Relaxed structures: amorphous SiO2/HfO2 with an oxide layer of 75% Li and 25% Be

Each slab has the added oxide between SiO2 below and HfO2 above. Learned potentials melted, quenched and relaxed it. DFT then relaxed only its middle, for up to 12 steps.

A slab (Be2Hf24Li6O101Si24), relaxed in r2SCAN:
157
Lattice="10.5 0 0 0 10.5 0 0 0 28" pbc="T T F"
O 8.34 2.939 5.364
O 9.342 5.638 5.603
O 2.795 9.296 5.794
O 0.24 7.899 5.928
O 4.373 0.968 5.952
O 0.444 3.66 5.962
Si 9.357 4.074 6.05
O 2.63 5.498 6.068
O 7.881 7.636 6.324
O 5.598 9.187 6.374
O 5.832 3.13 6.492
Si 9.432 7.019 6.471
Si 4.148 9.952 6.5
O 2.979 3.093 6.569
Si 1.805 4.212 6.694
O 5.072 6.774 6.662
Si 1.552 8.604 6.667
Si 4.413 2.364 6.8
Si 7.42 2.819 6.772
Si 6.339 7.835 6.938
Si 3.541 6.37 7.117
O 8.438 3.956 7.448
O 2.469 7.542 7.531
O 0.802 9.751 7.53
O 7.462 1.465 7.705
O 9.897 6.681 8.011
O 3.784 10.035 8.092
O 1.189 4.68 8.151
O 4.423 2.023 8.389
O 3.766 5.393 8.391
O 6.7 7.83 8.516
Si 0.62 0.262 8.77
O 9.77 1.144 8.756
O 1.883 1.278 8.77
Si 3.447 0.871 8.953
Si 0.252 5.694 9.012
Si 8.202 1.289 9.16
O 5.939 4.091 9.52
O 7.692 10.27 9.533
Si 4.618 5.029 9.718
Si 7.337 8.706 9.79
O 9.961 4.632 9.933
Li 2.381 7.882 10.13
O 0.782 9.884 10.116
O 0.677 6.856 10.152
O 7.739 2.328 10.288
O 5.146 6.386 10.338
O 8.759 8.046 10.284
O 3.827 0.529 10.46
O 3.591 4.221 10.693
Si 6.736 3.519 10.833
O 6.24 8.634 10.958
Si 9.964 7.447 11.189
Si 5.085 7.562 11.484
O 3.593 8.116 11.459
O 7.626 4.597 11.586
Si 0.675 10.027 11.738
O 5.572 3.047 11.905
Hf 9.699 4.417 11.874
Si 3.525 0.58 12.047
Si 4.001 3.469 12.077
O 0.242 8.521 12.137
O 10.15 0.644 12.176
O 9.346 6.384 12.22
O 3.156 2.13 12.365
O 2.138 10.277 12.362
O 1.086 4.732 12.501
Li 7.337 6.239 12.489
O 5.644 6.96 12.858
O 4.73 10.489 12.897
O 9.246 2.862 13.022
Li 2.734 8.478 13.04
O 3.622 4.46 13.321
Si 9.384 1.328 13.477
O 8.019 0.474 13.65
Si 2.052 4.93 13.769
Li 4.541 6.054 13.936
O 2.43 6.547 14.054
Hf 6.209 10.387 14.208
O 10.317 1.224 14.814
O 2.254 8.964 14.861
O 1.517 4.267 15.091
Li 1.608 2.427 15.238
O 5.769 1.334 15.337
Si 1.992 7.46 15.363
O 5.869 8.863 15.415
O 2.878 1.112 15.577
Be 2.119 10.285 15.683
O 0.529 7.119 15.923
Li 0.276 4.957 16.391
O 3.045 7.104 16.582
O 8.642 2.729 16.705
Hf 9.92 1.247 16.801
Hf 4.448 1.395 16.783
O 8.764 9.93 16.84
O 1.033 10.104 16.932
O 8.546 6.768 16.999
Hf 4.958 8.11 16.998
O 3.984 3.347 17.148
O 3.893 9.893 17.146
O 5.446 6.177 17.218
Hf 9.882 8.239 17.256
O 0.964 2.313 17.392
Be 4.856 4.701 17.797
O 6.321 1.181 18.102
O 1.214 4.934 18.107
O 6.268 4.298 18.316
O 6.401 8.385 18.328
Hf 7.689 2.947 18.405
Hf 2.357 3.253 18.397
Hf 7.296 6.214 18.381
Hf 2.272 6.522 18.488
O 1.035 8.113 18.534
Hf 2.39 9.831 18.471
Hf 7.518 10.071 18.484
O 3.23 1.27 18.814
O 8.934 1.194 18.886
O 8.676 4.733 18.943
O 3.621 8.194 18.941
O 3.68 4.963 18.95
O 8.901 8.441 18.998
O 2.394 3.027 20.57
O 7.645 3.027 20.561
O 2.395 6.526 20.572
O 7.646 6.526 20.56
O 2.394 10.028 20.571
O 7.645 10.028 20.561
O 4.92 3.022 20.766
O 10.172 3.024 20.761
O 4.92 6.521 20.764
O 10.173 6.524 20.759
O 4.92 10.022 20.766
O 10.171 10.022 20.762
Hf 9.059 1.273 21.046
Hf 9.059 4.773 21.045
Hf 9.059 8.272 21.045
Hf 3.807 1.273 21.058
Hf 3.807 4.772 21.057
Hf 3.808 8.272 21.056
Hf 6.396 3.022 22.148
Hf 6.396 6.521 22.147
Hf 6.396 10.021 22.148
Hf 1.142 3.022 22.154
Hf 1.141 6.522 22.153
Hf 1.142 10.021 22.154
O 2.436 1.276 22.53
O 7.689 1.275 22.518
O 2.436 4.773 22.529
O 7.689 4.774 22.516
O 2.437 8.275 22.527
O 7.688 8.274 22.515
O 5.249 1.272 22.579
O 10.495 1.272 22.574
O 5.249 4.772 22.578
O 10.495 4.774 22.575
O 5.248 8.271 22.579
O 10.494 8.271 22.576

A slab (Be2Hf24Li6O101Si24), relaxed in r2SCAN:
157
Lattice="10.5 0 0 0 10.5 0 0 0 27" pbc="T T F"
O 6.88 1.986 5.133
O 9.453 3.037 5.123
O 0.9 5.006 5.227
O 8.8 5.603 5.348
O 7.811 8.13 5.369
O 8.746 0.333 5.506
O 3.539 5.602 5.525
O 6.226 5.941 5.627
Si 8.409 1.913 5.709
Si 9.922 4.499 5.743
O 1.839 7.519 5.737
O 4.389 0.881 5.786
O 4.967 3.49 5.832
Si 2.026 5.938 5.99
Si 7.684 6.596 5.97
O 2.057 10.131 6.038
Si 5.539 1.998 6.056
Si 4.941 5.082 6.143
O 10.185 8.838 6.056
Si 8.664 9.329 6.117
Si 1.22 8.806 6.48
Si 3.386 0.126 6.827
O 8.416 2.32 7.28
O 10.035 4.465 7.372
O 3.985 9.291 7.513
O 5.978 1.661 7.602
O 1.813 5.718 7.591
O 7.998 6.759 7.584
O 8.048 9.364 7.637
O 4.933 5.23 7.747
O 3.024 1.074 8.071
O 1.264 8.725 8.102
O 1.68 3.224 8.169
Si 0.859 4.606 8.286
O 5.887 7.891 8.296
Si 7.259 2.281 8.396
Si 7.469 8.053 8.436
Si 4.512 8.521 8.814
Si 2.773 2.368 8.983
O 6.759 3.693 8.966
Si 5.247 4.391 9.085
O 4.093 3.265 9.287
O 3.394 7.461 9.303
O 7.766 1.057 9.363
Si 0.64 9.006 9.537
O 9.966 10.043 9.712
O 0.482 4.785 9.853
O 7.81 8.706 9.922
O 4.861 9.42 10.134
Si 8.391 10.272 10.155
O 5.497 5.343 10.346
O 0.82 7.559 10.276
O 2.008 9.577 10.347
O 2.207 1.759 10.369
Si 2.443 7.763 10.569
Si 2.138 0.461 11.328
O 5.855 0.998 11.401
Si 0.108 4.442 11.443
O 7.589 2.948 11.524
Si 4.998 10.143 11.598
O 8.29 0.267 11.702
Hf 6.897 4.811 11.672
O 0.004 2.896 11.788
O 9.173 5.226 11.758
O 3.533 0.182 12.01
O 2.953 7.402 11.96
Si 7.248 1.499 12.107
O 0.963 0.509 12.385
O 1.214 5.092 12.455
O 7.298 6.548 12.543
Be 0.753 2.023 12.774
Li 4.328 6.51 12.833
Li 1.186 7.007 12.809
O 5.464 9.324 12.9
O 5.48 4.292 12.95
Si 8.845 6.333 13.081
O 9.943 7.44 13.208
O 6.993 1.68 13.71
O 1.666 2.479 13.935
Li 1.139 9.98 14.122
Hf 2.043 4.415 14.227
O 3.074 6.245 14.315
O 2.765 8.964 14.305
O 4.182 1.283 14.442
Hf 5.418 2.961 14.359
O 8.634 5.346 14.38
Hf 4.657 9.839 14.711
Li 7.831 0.726 15.19
O 3.662 3.626 15.181
Si 2.927 7.615 15.184
O 1.077 0.496 15.773
Hf 2.676 1.709 15.91
O 6.298 3.884 15.889
O 1.122 4.33 15.906
O 4.389 7.97 15.89
O 6.239 10.426 15.852
Hf 7.907 5.368 16.223
O 6.984 7.16 16.206
O 1.719 7.307 16.183
O 3.683 10.498 16.556
Li 7.699 8.953 16.677
Li 2.44 5.605 16.841
O 8.769 1.001 16.865
O 9.553 8.93 16.993
O 8.715 3.578 17.09
O 9.521 5.951 17.178
Be 8.039 2.229 17.326
Hf 0.028 0.207 17.438
O 4.062 2.278 17.432
O 4.169 5.635 17.406
Hf 5.505 7.215 17.503
Hf 5.329 0.459 17.596
Hf 0.1 4.049 17.607
Hf 5.148 3.957 17.626
Hf 0.3 7.509 17.59
O 1.079 2.18 17.888
O 6.615 2.124 18.034
O 6.622 5.487 18.092
O 6.206 9.114 18.106
O 1.284 5.612 18.207
O 1.306 9.202 18.18
O 0.057 0.38 19.735
O 5.308 0.382 19.739
O 0.056 3.875 19.731
O 5.307 3.879 19.739
O 0.055 7.378 19.731
O 5.307 7.38 19.738
O 2.588 0.378 19.93
O 7.837 0.384 19.933
O 2.587 3.881 19.926
O 7.836 3.882 19.933
O 2.586 7.379 19.931
O 7.836 7.383 19.938
Hf 1.472 2.129 20.212
Hf 6.721 2.132 20.222
Hf 1.474 5.628 20.213
Hf 6.724 5.632 20.223
Hf 1.474 9.129 20.215
Hf 6.725 9.133 20.221
Hf 4.06 0.379 21.322
Hf 9.311 0.381 21.322
Hf 4.058 3.879 21.322
Hf 9.312 3.879 21.32
Hf 4.06 7.378 21.323
Hf 9.314 7.38 21.323
O 0.11 2.13 21.691
O 2.915 2.132 21.738
O 5.357 2.129 21.699
O 8.166 2.133 21.747
O 0.11 5.627 21.688
O 2.915 5.629 21.744
O 5.358 5.631 21.698
O 8.168 5.63 21.749
O 0.11 9.125 21.691
O 2.916 9.13 21.744
O 5.358 9.129 21.695
O 8.168 9.136 21.748

A slab (Be2Hf24Li6O101Si24), relaxed in r2SCAN:
157
Lattice="10.5 0 0 0 10.5 0 0 0 28" pbc="T T F"
O 8.882 0.385 5.357
O 0.942 1.291 5.45
O 3.593 0.827 5.584
O 0.524 9.231 5.579
O 6.196 0.616 5.669
O 0.556 6.672 5.811
Si 10.387 0.167 5.937
O 7.774 2.646 6.15
O 2.601 3.229 6.092
Si 7.65 1.052 6.203
Si 2.325 1.642 6.193
O 9.667 4.363 6.308
O 2.803 8.039 6.316
Si 1.197 8.036 6.432
O 5.389 7.23 6.499
Si 4.857 0.524 6.568
O 7.023 5.058 6.573
Si 8.195 3.984 6.929
O 4.294 5.002 6.904
Si 0.125 5.529 6.878
Si 5.708 5.776 7.161
Si 4.173 8.086 7.176
Si 2.924 4.26 7.307
O 4.696 9.592 7.269
O 10.269 0.291 7.547
O 1.544 5.079 7.538
O 7.701 0.554 7.755
O 2.305 1.253 7.796
O 4.858 1.587 7.825
O 9.619 6.216 7.971
O 0.794 8.129 8.029
O 8.339 3.732 8.526
O 8.791 8.791 8.451
Si 8.999 10.402 8.457
Si 3.509 1.893 8.703
O 3.242 3.494 8.712
O 5.988 5.991 8.748
O 3.883 7.493 8.67
Si 9.894 7.629 8.708
Li 2.265 8.313 9.275
Si 4.961 6.822 9.731
O 8.974 0.441 9.979
O 3.708 1.208 10.119
Si 8.817 3.725 10.09
O 10.404 3.354 10.194
O 10.45 7.471 10.225
O 5.684 8.167 10.21
Li 1.834 0.523 10.766
O 8.554 5.137 10.796
O 4.024 6.093 10.819
O 1.923 9.183 10.805
O 6.267 0.752 10.883
O 7.992 2.611 10.914
Si 7.872 1.02 11.098
Si 4.859 1.453 11.343
O 1.894 4.596 11.323
O 8 8.817 11.319
Si 0.857 8.146 11.463
Si 6.611 8.141 11.541
Si 0.75 3.475 11.597
O 4.882 3.033 11.657
O 1.593 2.083 11.842
Si 2.854 5.725 11.938
O 6.755 6.581 11.873
O 1.875 7.023 12.161
Be 9.04 9.449 12.199
Si 8.048 5.651 12.273
Li 3.385 9.365 12.296
O 8.419 0.416 12.54
O 4.088 0.647 12.504
O 10.384 8.856 12.503
O 5.635 8.8 12.659
O 10.318 3.707 12.869
O 9.207 6.456 13.029
O 7.303 4.519 13.123
O 3.617 5.173 13.283
Hf 5.516 3.789 13.431
Hf 2.566 1.615 13.518
O 6.462 2.07 13.571
O 1.856 10.297 13.68
Si 5.312 8.58 14.225
O 3.685 8.657 14.272
Hf 7.547 0.881 14.515
O 4.007 2.741 14.549
Hf 10.001 6.872 14.823
O 5.864 7.213 14.822
Si 2.249 9.237 14.848
O 1.559 2.69 14.926
Hf 10.17 3.531 14.929
O 9.117 1.84 15.046
O 1.038 5.293 15.017
O 6.013 9.835 14.997
O 1.213 8.072 15.166
Hf 2.874 4.568 15.287
O 8.88 5.129 15.343
O 8.761 8.37 15.357
O 5.434 4.553 15.62
O 2.528 10.238 16.108
O 6.515 1.468 16.237
O 3.44 6.16 16.337
Li 2.64 1.718 16.35
Hf 5.383 6.526 16.608
Hf 5.414 2.981 16.904
Li 1.738 7.013 16.87
Hf 5.533 10.235 17.008
O 3.195 3.604 17.111
O 10.139 3.586 17.053
O 10.027 6.734 17.092
O 4.831 8.385 17.181
Hf 8.831 8.398 17.341
Hf 8.847 5.004 17.367
O 4.282 1.265 17.511
O 10.148 9.845 17.548
O 7.362 6.669 17.683
Li 9.912 1.833 17.849
O 7.156 3.69 17.783
O 7.308 9.822 17.825
O 1.461 1.642 17.895
Hf 1.515 10.136 17.878
Be 2.217 2.93 18.147
O 2.314 8.321 18.131
O 5.125 6.428 18.828
O 5.149 3.091 19.035
O 5.127 10.052 19.134
Hf 3.888 8.195 19.305
O 8.574 1.444 19.496
O 8.65 4.915 19.485
O 8.634 8.269 19.494
O 2.749 3.168 19.6
O 2.713 10.272 19.615
Hf 4.254 1.295 19.687
Hf 4.195 4.841 19.735
O 2.825 6.411 19.684
Hf 7.112 3.088 19.882
Hf 7.111 6.591 19.881
Hf 7.112 10.089 19.884
O 6.222 1.339 20.507
O 0.197 3.079 20.538
O 6.223 4.839 20.499
O 0.196 6.585 20.541
O 6.221 8.339 20.508
O 0.196 10.083 20.549
Hf 9.636 4.837 21.241
Hf 9.634 8.337 21.25
Hf 9.634 1.337 21.254
O 3.274 1.335 21.427
O 3.276 4.839 21.426
O 3.278 8.337 21.438
Hf 1.948 3.084 21.474
Hf 1.949 6.586 21.476
Hf 1.949 10.083 21.48
O 8.42 3.087 21.601
O 8.418 6.581 21.596
O 8.417 10.083 21.607
O 0.908 1.337 22.323
O 0.909 4.832 22.314
O 0.907 8.332 22.321

A slab (Be2Hf24Li6O101Si24), relaxed in r2SCAN:
157
Lattice="10.5 0 0 0 10.5 0 0 0 28" pbc="T T F"
O 8.595 2.858 5.461
O 0.786 3.398 5.637
O 10.207 0.818 5.725
O 5.875 2.416 5.782
O 2.65 5.409 5.799
O 3.262 2.797 5.936
O 3.583 8.041 6.009
O 1.741 9.798 6.001
Si 10.053 2.413 6.063
O 4.184 0.282 6.221
Si 2.167 3.931 6.34
Si 7.246 3.088 6.362
O 9.866 8.601 6.419
Si 4.482 1.883 6.466
Si 0.245 10.005 6.535
O 7.181 4.684 6.645
O 5.073 6.066 6.573
Si 3.532 6.531 6.613
O 7.477 7.368 6.611
Si 3.209 9.513 6.597
Si 6.567 6.095 7.148
Si 8.673 8.107 7.443
O 10.048 2.59 7.673
O 7.49 2.323 7.771
O 2.063 4.099 7.975
O 4.572 2.184 8.055
O 2.935 6.519 8.134
O 0.291 10.341 8.125
O 3.147 9.309 8.199
O 8.343 9.506 8.238
Si 8.811 2.454 8.693
O 8.938 7.068 8.712
O 6.499 6.269 8.769
Si 2.335 5.307 9.045
Si 9.527 10.202 9.135
Li 1.21 2.666 9.171
O 8.924 1.131 9.619
Si 4.269 1.659 9.616
O 8.968 3.751 9.628
Si 3.68 9.243 9.712
O 1.169 6.125 9.761
Si 7.648 6.911 9.79
O 4.651 0.079 9.884
O 2.66 1.57 10.05
O 3.08 4.38 10.144
O 4.448 7.936 10.226
O 10.05 9.398 10.389
O 2.287 9.168 10.508
O 4.99 2.753 10.576
O 7.351 8.168 10.676
O 0.452 2.27 10.896
O 8.157 5.839 10.914
Si 9.088 4.554 11.08
O 5.135 5.543 11.06
Si 4.341 4.141 11.208
Si 0.886 9.179 11.268
Si 1.16 6.243 11.422
Si 1.753 1.514 11.476
Si 4.307 6.889 11.517
O 0.034 5.083 11.581
O 2.742 6.45 11.76
Li 6.164 8.948 11.85
O 0.553 7.713 11.903
O 1.063 0.098 12.05
Hf 9.421 1.788 12.222
O 8.504 3.544 12.186
Li 8.744 7.511 12.208
O 8.168 0.335 12.477
O 2.479 2.147 12.704
O 4.955 7.623 12.743
O 4.038 4.014 12.769
O 1.602 4.611 13.646
Si 2.736 3.495 13.675
O 9.008 8.67 13.701
O 6.426 9.434 13.697
Si 7.954 9.9 13.795
O 10.233 1.83 13.879
O 9.818 5.883 14.169
Li 8.533 4.574 14.278
Be 0.667 5.257 14.774
Hf 5.505 7.928 14.763
O 8.163 0.157 15.226
O 2.999 3 15.157
Hf 9.934 7.571 15.222
O 3.938 6.882 15.26
O 7.097 6.966 15.317
O 1.341 6.751 15.421
O 8.242 3.207 15.493
Hf 9.49 1.697 15.749
O 0.43 4.466 16.242
Si 2.717 6.756 16.311
O 0.127 9.09 16.349
O 5.485 9.058 16.459
O 0.751 1.623 16.642
O 5.936 4.898 16.731
Hf 1.931 3.233 16.892
O 9.315 6.748 16.927
O 5.739 1.585 16.964
Hf 7.035 3.151 17.172
O 2.886 5.347 17.156
Li 1.581 10.41 17.21
Hf 6.99 10.386 17.183
Hf 7.248 6.482 17.266
O 2.881 7.958 17.383
O 8.376 1.466 17.506
O 8.038 8.722 17.747
Be 4.341 1.574 17.835
O 3.493 0.245 17.863
O 8.233 4.762 17.942
O 3.638 3.001 17.961
Hf 10.189 5.136 18.149
Hf 10.037 8.607 18.239
Hf 4.593 4.836 18.3
Hf 4.302 9.049 18.277
Li 10.261 1.494 18.604
O 5.705 6.781 18.588
O 0.739 3.5 18.664
O 5.988 3.498 18.844
O 0.525 6.868 18.766
O 0.497 10.232 18.77
O 5.968 10.159 18.805
O 4.607 1.604 20.41
O 9.858 1.609 20.404
O 4.604 5.107 20.408
O 9.852 5.109 20.405
O 4.606 8.607 20.411
O 9.855 8.601 20.408
O 1.883 1.602 20.606
O 7.135 1.604 20.597
O 1.881 5.104 20.611
O 7.131 5.104 20.598
O 1.883 8.597 20.609
O 7.133 8.604 20.599
Hf 0.768 3.353 20.892
Hf 6.017 3.353 20.889
Hf 0.767 6.851 20.898
Hf 6.017 6.853 20.888
Hf 0.77 10.351 20.891
Hf 6.016 10.354 20.892
Hf 3.354 1.601 21.996
Hf 8.604 1.604 21.988
Hf 3.355 5.101 21.997
Hf 8.601 5.103 21.989
Hf 3.354 8.6 21.998
Hf 8.602 8.602 21.99
O 2.206 3.352 22.422
O 4.647 3.353 22.362
O 7.454 3.353 22.415
O 9.895 3.355 22.361
O 2.208 6.851 22.429
O 4.65 6.853 22.365
O 7.455 6.854 22.414
O 9.896 6.852 22.369
O 2.206 10.35 22.421
O 4.648 10.356 22.368
O 7.455 10.354 22.416
O 9.896 10.356 22.358

A slab (Be2Hf24Li6O101Si24), relaxed in r2SCAN:
157
Lattice="10.5 0 0 0 10.5 0 0 0 27" pbc="T T F"
O 2.804 2.815 5.126
O 8.186 3.61 5.108
O 4.209 0.537 5.337
O 5.684 2.677 5.274
O 0.268 4.088 5.447
O 9.304 6.249 5.364
O 7.726 0.898 5.492
O 0.856 7.983 5.549
Si 4.201 2.12 5.699
Si 7.235 2.443 5.782
Si 9.264 4.665 5.781
O 8.827 8.846 5.79
O 6.186 9.282 5.77
O 3.549 8.567 5.857
Si 1.425 3.113 6.018
Si 9.853 7.605 6.1
Si 4.667 9.713 6.158
Si 7.643 9.903 6.183
O 0.707 1.694 6.412
Si 2.077 8.446 6.533
O 1.689 9.894 7.137
O 4.124 2.274 7.305
O 8.797 4.752 7.335
O 7.365 2.613 7.404
O 1.978 3.761 7.403
Si 0.971 0.713 7.695
O 10.065 7.369 7.727
O 4.688 10.034 7.747
O 2.145 7.383 7.765
O 7.71 10.076 7.794
Si 2.926 2.761 8.272
Si 7.881 3.848 8.322
O 10.11 0.345 8.457
O 6.439 4.584 8.585
Si 6.138 9.63 8.556
Li 8.536 1.045 8.678
O 1.993 1.491 8.702
Si 0.854 7.152 8.73
O 6.078 8.068 9.031
O 3.838 3.609 9.372
O 1.018 5.713 9.434
O 8.568 3.327 9.652
Si 5.279 4.335 9.724
O 6.209 0.036 9.877
O 0.499 8.25 9.913
O 5 5.853 10.239
Si 5.92 7.187 10.426
Li 0.921 1.571 10.472
O 8.507 9.448 10.533
O 6.129 3.402 10.787
Si 0.768 5.045 10.916
O 7.402 6.709 10.9
O 7.986 1.391 11.049
Si 7.684 2.971 11.006
O 1.101 3.417 11.011
Si 9.998 8.91 11.005
Si 7.336 10.432 11.065
O 9.721 5.43 11.242
O 5.188 8.132 11.529
O 0.325 10.114 11.782
Si 8.653 6.43 11.926
Be 2.409 3.969 11.955
O 1.867 5.45 12.031
O 9.544 7.785 12.112
O 8.374 3.575 12.286
O 3.623 3.226 12.399
O 6.435 10.223 12.409
Si 5.164 9.171 12.794
Li 9.894 2.72 13.081
O 3.851 10.003 13.114
O 8.768 10.355 13.218
O 7.989 5.954 13.334
O 6.212 2.303 13.407
Si 10.387 10.379 13.392
Si 4.635 2.954 13.61
O 0.345 1.337 13.952
Hf 7.277 4.071 13.99
Li 1.598 7.747 14.044
O 5.272 4.449 14.06
O 5.737 8.517 14.142
Hf 7.42 0.761 14.331
Li 7.17 7.34 14.29
O 0.381 9.176 14.32
Be 3.699 0.344 14.434
O 4.033 1.824 14.59
O 8.488 2.411 14.67
O 3.628 10.084 15.817
O 6.298 0.117 15.864
O 8.866 0.127 15.895
O 7.06 4.301 15.921
O 1.539 7.516 15.856
Hf 10.291 1.905 15.982
O 6.679 7.069 16.025
O 4.137 7.027 16.113
O 9.733 4.052 16.155
Hf 5.268 8.761 16.228
O 9.582 6.84 16.344
O 4.316 3.701 16.389
Hf 0.127 8.853 16.408
Li 4.982 1.885 16.519
O 1.478 2.733 16.493
Hf 5.326 5.39 16.501
O 0.886 0.269 16.623
Si 10.247 5.41 16.881
O 1.291 5.383 17.403
Hf 2.612 7.142 17.501
Hf 7.688 0.188 17.57
O 6.698 1.982 17.645
Hf 2.79 3.612 17.581
Hf 7.858 3.589 17.631
Hf 7.854 7.155 17.647
Hf 2.643 10.469 17.582
O 6.653 8.895 17.754
O 9.245 1.927 17.899
O 1.431 8.781 17.988
O 3.977 8.861 18.014
O 9.162 8.883 17.987
O 3.627 1.748 18.061
O 6.645 5.408 18.05
O 3.852 5.46 18.104
O 9.211 5.339 18.172
O 2.744 0.122 19.737
O 7.995 0.115 19.737
O 2.74 3.61 19.733
O 7.991 3.618 19.736
O 2.746 7.116 19.732
O 7.994 7.115 19.738
O 0.021 0.115 19.935
O 5.274 0.116 19.928
O 0.019 3.616 19.933
O 5.269 3.614 19.93
O 0.022 7.114 19.927
O 5.272 7.116 19.934
Hf 4.154 1.864 20.221
Hf 9.407 1.865 20.221
Hf 4.158 5.365 20.216
Hf 9.405 5.365 20.221
Hf 4.159 8.867 20.218
Hf 9.407 8.864 20.221
Hf 1.493 0.115 21.322
Hf 6.742 0.115 21.32
Hf 1.492 3.614 21.32
Hf 6.74 3.614 21.321
Hf 1.493 7.113 21.316
Hf 6.744 7.114 21.324
O 0.344 1.866 21.748
O 2.786 1.866 21.696
O 5.593 1.864 21.747
O 8.034 1.867 21.692
O 0.346 5.367 21.746
O 2.788 5.364 21.686
O 5.595 5.365 21.745
O 8.037 5.367 21.696
O 0.346 8.862 21.747
O 2.787 8.867 21.688
O 5.596 8.868 21.748
O 8.037 8.865 21.694

A slab (Be2Hf24Li6O101Si24), relaxed in r2SCAN:
157
Lattice="10.5 0 0 0 10.5 0 0 0 27" pbc="T T F"
O 7.322 1.73 5.066
O 6.641 9.567 5.146
O 9.236 10.458 5.175
O 7.495 7.1 5.332
O 0.609 8.67 5.291
O 7.77 4.581 5.384
O 1.306 0.767 5.535
Si 7.697 0.242 5.619
O 10.034 6.24 5.598
O 4.83 7.526 5.734
O 2.22 6.694 5.792
Si 0.179 10.134 5.83
Si 6.352 8.117 5.878
O 3.028 2.708 6.005
Si 7.357 3.101 5.973
Si 8.454 5.959 5.974
O 4.219 4.967 6.094
Si 0.727 7.261 6.092
Si 3.73 6.478 6.358
O 5.844 3.1 6.59
Si 1.938 1.7 6.707
Si 4.263 3.494 6.761
O 8.655 2.882 6.902
O 7.672 0.173 7.253
O 0.671 2.4 7.508
O 6.643 8.289 7.461
O 0.143 10.117 7.46
O 8.443 6.073 7.608
O 0.541 7.594 7.692
O 2.887 0.908 7.793
O 3.634 6.554 7.956
Si 9.725 2.888 8.089
Si 7.491 9.409 8.262
O 3.903 3.24 8.354
Si 0.024 8.908 8.54
O 10.012 4.357 8.724
O 8.886 8.83 8.775
Si 8.849 5.407 9.011
Li 4.109 9.639 8.953
Si 3.348 1.894 9.1
O 9.072 2.136 9.372
O 6.49 9.952 9.414
Si 3.416 6.807 9.521
O 7.65 4.471 9.577
O 1.861 6.373 9.743
O 4.4 0.89 9.871
O 9.637 6.39 10.035
O 3.704 8.283 10.003
O 0.593 9.033 10.048
O 6.596 2.108 10.072
O 2.175 2.341 10.122
O 4.387 5.683 10.198
Si 7.95 2.98 10.256
Si 5.977 0.67 10.368
Si 0.617 6.05 10.677
O 0.785 4.516 11.13
Si 1.854 3.316 11.415
Si 4.256 5.244 11.736
Si 0.484 8.785 11.714
O 6.278 0.155 11.849
O 8.32 3.213 11.766
O 3.313 3.924 11.843
Li 3.493 8.49 11.871
O 0.685 7.092 11.961
Li 8.141 7.851 12.23
O 5.71 5.06 12.443
O 1.784 9.478 12.37
O 3.612 6.523 12.544
O 9.63 9.069 12.493
O 1.214 2.555 12.669
O 8.624 6.129 12.731
O 6.269 8.059 12.829
Si 5.963 9.641 13.101
Hf 7.599 4.4 13.239
O 4.382 9.756 13.286
O 1.472 5.223 14
Hf 10.162 6.149 13.979
Be 2.751 6.271 13.959
Hf 5.41 6.579 14.03
O 6.973 2.728 14.242
Hf 2.545 10.074 14.192
Li 9.799 9.932 14.28
O 6.986 9.972 14.322
O 9.312 4.392 14.447
Hf 1.552 3.209 14.52
O 2.791 1.621 14.598
O 3.88 5.257 14.606
O 2.783 7.816 14.637
O 6.843 5.604 14.756
O 0.927 10.072 15.316
Be 9.137 3.497 15.696
Si 6.638 2.558 15.798
O 0.057 2.833 15.811
O 10.212 6.914 15.755
Si 7.433 10.108 15.891
O 3.731 10.066 15.976
O 9.011 10.303 16.019
O 5.116 3.085 16.145
O 5.022 6.971 16.061
O 6.608 0.973 16.342
Hf 3.997 4.908 16.543
Hf 3.612 1.498 16.649
O 7.877 3.281 16.593
O 2.506 3.485 16.56
Hf 3.312 8.171 16.59
O 6.946 8.869 16.827
O 2.503 6.233 17.076
Hf 0.224 10.199 17.286
O 1.82 1.194 17.476
O 1.669 8.661 17.498
Hf 0.529 6.86 17.592
Hf 6.161 7.191 17.729
Hf 0.763 2.971 17.758
Li 5.817 10.414 17.999
O 10.379 4.916 18.064
O 5.222 5.326 18.051
O 4.65 1.376 18.231
O 9.947 1.53 18.176
O 4.704 8.38 18.171
O 9.85 8.469 18.16
Li 7.463 3.191 18.462
O 0.821 3.265 19.823
O 6.069 3.27 19.816
O 0.822 6.77 19.822
O 6.07 6.766 19.814
O 0.822 10.267 19.826
O 6.071 10.267 19.816
O 3.54 3.268 20.008
O 8.794 3.269 20.015
O 3.544 6.768 20.015
O 8.793 6.771 20.01
O 3.543 10.27 20.008
O 8.796 10.268 20.016
Hf 4.66 1.52 20.295
Hf 9.911 1.519 20.307
Hf 4.657 5.017 20.297
Hf 9.907 5.021 20.301
Hf 4.66 8.52 20.295
Hf 9.912 8.518 20.306
Hf 2.073 3.266 21.405
Hf 7.321 3.268 21.402
Hf 2.073 6.768 21.406
Hf 7.32 6.767 21.401
Hf 2.078 10.267 21.407
Hf 7.324 10.266 21.402
O 0.779 1.519 21.783
O 3.223 1.518 21.824
O 6.027 1.52 21.769
O 8.468 1.518 21.828
O 0.776 5.022 21.774
O 3.218 5.014 21.826
O 6.023 5.018 21.772
O 8.466 5.02 21.825
O 0.781 8.517 21.781
O 3.224 8.521 21.825
O 6.028 8.519 21.77
O 8.47 8.516 21.829
